Relaxed point defects in Sr3V2O8 (R-3m)

Each is one defect in a periodic cell, named by the atoms that it adds and removes. Nearby atoms may have rearranged, and its site needn't be the most stable one. Unless it was free, the lattice is the bulk crystal's, which may come from another functional.

One O vacancy (O47Sr18V12), relaxed in r2SCAN+U:
77
Lattice="-2.8059 -8.0998 6.706 -11.2234 -6.4799 13.4119 -8.4176 -1.62 -6.706" pbc="T T T"
O -9.683 -2.626 -4.576
O -9.966 -4.244 -1.966
O -5.301 -1.662 -2.008
O -7.126 -3.811 -1.897
V -5.546 -3.272 -1.454
O -11.125 -6.616 -0.192
O -2.674 -1.49 -0.202
Sr -8.473 -5.044 0.02
O -5.333 -3.305 0.212
V -11.223 -6.561 1.497
V -2.732 -1.614 1.488
O -15.354 -5.819 2.003
O -12.53 -5.575 2.015
O -6.905 -5.414 2.032
O -2.91 -3.235 2.011
O -11.457 -8.148 2.098
O -9.724 -5.976 2.091
Sr -5.543 -3.227 2.611
Sr -14.019 -8.106 2.663
Sr -8.432 -8.143 2.7
Sr -8.418 -4.783 4.006
Sr -2.796 -4.888 4.079
Sr -11.235 -9.746 4.18
O -10.971 -4.916 4.55
O -15.553 -7.476 4.614
O -7.104 -7.023 4.621
O -4.311 -7.385 4.655
O -12.724 -7.079 4.706
O -5.372 -4.811 4.729
O -13.738 -9.72 4.835
O -9.975 -7.575 4.832
V -5.615 -6.431 5.236
V -14.076 -11.352 5.262
V -11.22 -6.457 5.251
O -16.92 -9.726 6.484
O -8.454 -4.818 6.454
Sr -16.811 -12.833 6.702
Sr -8.201 -8.07 6.715
Sr -14.143 -7.926 6.736
O -14.314 -11.53 6.92
O -5.682 -6.53 6.925
O -11.296 -6.192 6.914
V -8.418 -4.851 8.142
V -16.862 -9.706 8.177
V -11.234 -9.716 8.255
O -11.594 -11.374 8.58
O -9.637 -9.149 8.592
O -12.517 -8.603 8.605
O -15.364 -9.067 8.72
O -8.597 -6.466 8.705
O -17.051 -11.306 8.774
O -18.133 -8.736 8.791
O -6.824 -8.743 8.786
Sr -14.072 -11.352 9.31
Sr -11.229 -6.432 9.309
Sr -19.655 -11.349 9.365
Sr -16.847 -12.991 10.747
Sr -13.949 -8.086 10.739
Sr -8.492 -8.108 10.716
O -19.473 -13.013 11.341
O -15.572 -10.789 11.306
O -9.936 -10.649 11.334
O -7.118 -10.273 11.26
O -11.106 -8.107 11.327
O -12.732 -10.371 11.384
V -19.641 -14.618 11.929
V -11.244 -9.71 11.928
O -16.898 -12.983 13.206
Sr -14.055 -11.438 13.398
Sr -11.276 -6.533 13.416
O -19.537 -14.602 13.622
O -11.195 -9.673 13.619
V -16.867 -12.913 14.899
O -17.086 -14.496 15.513
O -15.38 -12.274 15.464
O -12.53 -12.018 15.457
O -12.708 -13.657 18.101
